Relaxed surfaces of ZnCu3Al2 (P-3m1)

Miller indices refer to the conventional cell with roughly a = 4.2 Å, c = 5.1 Å. A slab's termination, or an adsorbate's site, needn't be the most stable one. Unless it was free, the lattice is the bulk crystal's, which may come from another functional.

A (11-20) slab (10 Al, 15 Cu and 5 Zn atoms), relaxed in RPBE:
30
Lattice="5.2024 0 0 0 7.3581 0 0 0 22.6364" pbc="T T F"
Zn 0 3.679 6.855
Al 1.769 1.224 6.953
Cu 4.368 1.19 7.032
Cu 2.601 3.679 7.036
Al 3.433 6.134 6.953
Cu 0.835 6.168 7.032
Al 3.466 2.445 9.12
Al 1.737 4.913 9.12
Zn 0 0 9.191
Cu 2.601 0 9.231
Cu 0.873 2.462 9.152
Cu 4.33 4.896 9.152
Al 1.683 1.248 11.318
Cu 4.261 1.248 11.318
Zn 0 3.679 11.318
Cu 2.601 3.679 11.318
Cu 0.941 6.11 11.318
Al 3.52 6.11 11.318
Zn 0 0 13.445
Cu 2.601 0 13.406
Al 3.466 2.445 13.516
Cu 0.873 2.462 13.485
Al 1.737 4.913 13.516
Cu 4.33 4.896 13.485
Cu 4.368 1.19 15.604
Cu 2.601 3.679 15.6
Cu 0.835 6.168 15.604
Al 1.769 1.224 15.683
Al 3.433 6.134 15.683
Zn 0 3.679 15.781

A (11-20) slab with H added as an adsorbate (20 Al, 30 Cu, 1 H and 10 Zn atoms), relaxed in RPBE with the first 36 atoms held:
61
Lattice="5.2024 7.3581 0 -5.2024 7.3581 0 0 0 22.6364" pbc="T T F"
Zn 0 3.679 5.605
Zn 0 11.037 5.605
Al -1.769 6.134 5.703
Al 3.433 6.134 5.703
Al -3.433 8.582 5.703
Al 1.769 8.582 5.703
Cu -0.835 1.19 5.782
Cu -2.601 3.679 5.786
Cu 2.601 3.679 5.786
Cu 0.835 6.168 5.782
Cu -0.835 8.549 5.782
Cu 0.835 13.526 5.782
Zn 0 0 7.941
Cu 0.873 2.462 7.902
Al -3.466 4.913 7.87
Cu -0.873 4.896 7.902
Al 1.737 4.913 7.87
Zn 0 7.358 7.941
Al -1.737 9.803 7.87
Cu 0.873 9.82 7.902
Al 3.466 9.803 7.87
Cu -0.873 12.254 7.902
Cu -2.601 7.358 7.981
Cu 2.601 7.358 7.981
Cu -2.601 3.679 10.068
Zn 0 3.679 10.068
Cu 2.601 3.679 10.068
Cu -4.261 6.11 10.068
Al -1.683 6.11 10.068
Cu 0.941 6.11 10.068
Al 3.52 6.11 10.068
Al -3.52 8.606 10.068
Cu -0.941 8.606 10.068
Al 1.683 8.606 10.068
Cu 4.261 8.606 10.068
Zn 0 11.037 10.068
Cu -0.885 4.901 12.245
Al 1.72 4.904 12.199
Cu 2.593 7.335 12.197
Zn -5.186 7.36 12.188
Cu -2.594 7.355 12.181
Zn 0.001 7.356 12.202
Cu 0.864 9.817 12.229
Cu 0.875 2.46 12.252
Al -1.742 9.794 12.274
Al 3.451 9.794 12.267
Cu -0.906 12.243 12.265
Al 1.722 12.273 12.252
Cu 2.57 3.685 14.353
Cu 0.833 6.163 14.365
Al 3.495 6.168 14.393
Cu -0.833 8.535 14.371
Cu 4.366 8.532 14.369
Al -3.434 8.574 14.443
Al 1.766 8.606 14.426
Cu 2.552 11.068 14.358
Cu 0.855 13.497 14.37
Zn -0.089 3.627 14.454
Al -1.768 6.131 14.453
Zn -0.01 11.019 14.507
H 2.106 5.203 15.219

A (11-20) slab with H added as an adsorbate (20 Al, 30 Cu, 1 H and 10 Zn atoms), relaxed in RPBE with the first 36 atoms held:
61
Lattice="5.2024 7.3581 0 -5.2024 7.3581 0 0 0 22.6364" pbc="T T F"
Zn 0 3.679 5.605
Zn 0 11.037 5.605
Al -1.769 6.134 5.703
Al 3.433 6.134 5.703
Al -3.433 8.582 5.703
Al 1.769 8.582 5.703
Cu -0.835 1.19 5.782
Cu -2.601 3.679 5.786
Cu 2.601 3.679 5.786
Cu 0.835 6.168 5.782
Cu -0.835 8.549 5.782
Cu 0.835 13.526 5.782
Zn 0 0 7.941
Cu 0.873 2.462 7.902
Al -3.466 4.913 7.87
Cu -0.873 4.896 7.902
Al 1.737 4.913 7.87
Zn 0 7.358 7.941
Al -1.737 9.803 7.87
Cu 0.873 9.82 7.902
Al 3.466 9.803 7.87
Cu -0.873 12.254 7.902
Cu -2.601 7.358 7.981
Cu 2.601 7.358 7.981
Cu -2.601 3.679 10.068
Zn 0 3.679 10.068
Cu 2.601 3.679 10.068
Cu -4.261 6.11 10.068
Al -1.683 6.11 10.068
Cu 0.941 6.11 10.068
Al 3.52 6.11 10.068
Al -3.52 8.606 10.068
Cu -0.941 8.606 10.068
Al 1.683 8.606 10.068
Cu 4.261 8.606 10.068
Zn 0 11.037 10.068
Cu 2.58 7.369 12.146
Cu -0.881 4.899 12.214
Cu -2.64 7.367 12.19
Zn -0.019 7.362 12.19
Zn 5.18 7.354 12.172
Al -1.699 9.813 12.249
Cu -0.867 12.255 12.233
Al -1.709 2.441 12.278
Cu 0.896 2.43 12.291
Al -3.464 4.918 12.266
Al 1.731 4.909 12.254
Cu 0.908 9.815 12.28
Cu 2.604 3.689 14.345
Cu -0.783 1.202 14.39
Cu -2.594 3.693 14.357
Al -1.728 6.135 14.418
Al 3.395 6.119 14.373
Cu -4.348 6.184 14.371
Cu 0.84 6.199 14.35
Al -3.308 8.621 14.424
Cu -0.763 8.551 14.374
Zn 0.006 3.73 14.493
Al 1.828 8.582 14.46
Zn 0.004 11.065 14.523
H -4.673 7.71 15.278

A (11-20) slab with H added as an adsorbate (20 Al, 30 Cu, 1 H and 10 Zn atoms), relaxed in RPBE with the first 36 atoms held:
61
Lattice="5.2024 7.3581 0 -5.2024 7.3581 0 0 0 22.6364" pbc="T T F"
Zn 0 3.679 5.605
Zn 0 11.037 5.605
Al -1.769 6.134 5.703
Al 3.433 6.134 5.703
Al -3.433 8.582 5.703
Al 1.769 8.582 5.703
Cu -0.835 1.19 5.782
Cu -2.601 3.679 5.786
Cu 2.601 3.679 5.786
Cu 0.835 6.168 5.782
Cu -0.835 8.549 5.782
Cu 0.835 13.526 5.782
Zn 0 0 7.941
Cu 0.873 2.462 7.902
Al -3.466 4.913 7.87
Cu -0.873 4.896 7.902
Al 1.737 4.913 7.87
Zn 0 7.358 7.941
Al -1.737 9.803 7.87
Cu 0.873 9.82 7.902
Al 3.466 9.803 7.87
Cu -0.873 12.254 7.902
Cu -2.601 7.358 7.981
Cu 2.601 7.358 7.981
Cu -2.601 3.679 10.068
Zn 0 3.679 10.068
Cu 2.601 3.679 10.068
Cu -4.261 6.11 10.068
Al -1.683 6.11 10.068
Cu 0.941 6.11 10.068
Al 3.52 6.11 10.068
Al -3.52 8.606 10.068
Cu -0.941 8.606 10.068
Al 1.683 8.606 10.068
Cu 4.261 8.606 10.068
Zn 0 11.037 10.068
Cu 2.542 7.366 12.133
Cu -0.894 4.905 12.178
Cu -2.673 7.34 12.175
Zn -0.055 7.356 12.209
Cu -0.878 12.227 12.235
Al 1.743 12.222 12.202
Al -1.706 2.43 12.292
Cu 0.9 2.445 12.295
Al 1.726 4.922 12.25
Zn 5.147 7.365 12.254
Al -1.709 9.785 12.252
Cu 0.902 9.781 12.252
Cu -2.613 3.699 14.345
Cu -2.593 11.047 14.29
Cu 0.896 13.362 14.262
Zn -0.016 3.825 14.44
Al -1.74 6.133 14.431
Cu 0.871 6.231 14.36
Al 3.449 6.154 14.377
Cu -0.808 8.538 14.4
Al -3.371 8.559 14.442
Cu -0.794 1.284 14.47
Al 1.813 8.598 14.461
Zn -0.01 10.988 14.538
H 0.471 1.207 15.569

A (11-20) slab with CO added as an adsorbate (20 Al, 1 C, 30 Cu, 1 O and 10 Zn atoms), relaxed in RPBE with the first 36 atoms held:
62
Lattice="5.2024 7.3581 0 -5.2024 7.3581 0 0 0 22.6364" pbc="T T F"
Zn 0 3.679 5.605
Zn 0 11.037 5.605
Al -1.769 6.134 5.703
Al 3.433 6.134 5.703
Al -3.433 8.582 5.703
Al 1.769 8.582 5.703
Cu -0.835 1.19 5.782
Cu -2.601 3.679 5.786
Cu 2.601 3.679 5.786
Cu 0.835 6.168 5.782
Cu -0.835 8.549 5.782
Cu 0.835 13.526 5.782
Zn 0 0 7.941
Cu 0.873 2.462 7.902
Al -3.466 4.913 7.87
Cu -0.873 4.896 7.902
Al 1.737 4.913 7.87
Zn 0 7.358 7.941
Al -1.737 9.803 7.87
Cu 0.873 9.82 7.902
Al 3.466 9.803 7.87
Cu -0.873 12.254 7.902
Cu -2.601 7.358 7.981
Cu 2.601 7.358 7.981
Cu -2.601 3.679 10.068
Zn 0 3.679 10.068
Cu 2.601 3.679 10.068
Cu -4.261 6.11 10.068
Al -1.683 6.11 10.068
Cu 0.941 6.11 10.068
Al 3.52 6.11 10.068
Al -3.52 8.606 10.068
Cu -0.941 8.606 10.068
Al 1.683 8.606 10.068
Cu 4.261 8.606 10.068
Zn 0 11.037 10.068
Cu 2.591 7.348 12.126
Cu -2.597 7.368 12.128
Cu 0.866 2.45 12.234
Cu -0.871 4.9 12.201
Zn -0.002 7.357 12.175
Zn 5.199 7.355 12.215
Cu 0.869 9.814 12.199
Cu -0.869 12.26 12.241
Al -3.461 4.915 12.263
Al 1.75 4.884 12.346
Al -1.752 9.828 12.345
Al 3.46 9.799 12.263
Cu 0.807 6.219 14.341
Cu -0.813 8.494 14.342
Cu -0.816 1.236 14.369
Cu -2.599 3.678 14.358
Zn -0.043 3.719 14.446
Al -1.787 6.125 14.423
Al 3.423 6.208 14.376
Al -3.429 8.51 14.379
Al 1.782 8.589 14.422
Cu 0.813 13.477 14.367
Zn 0.052 10.988 14.45
Cu -2.596 11.039 14.656
C 2.609 3.689 16.555
O 2.609 3.698 17.707
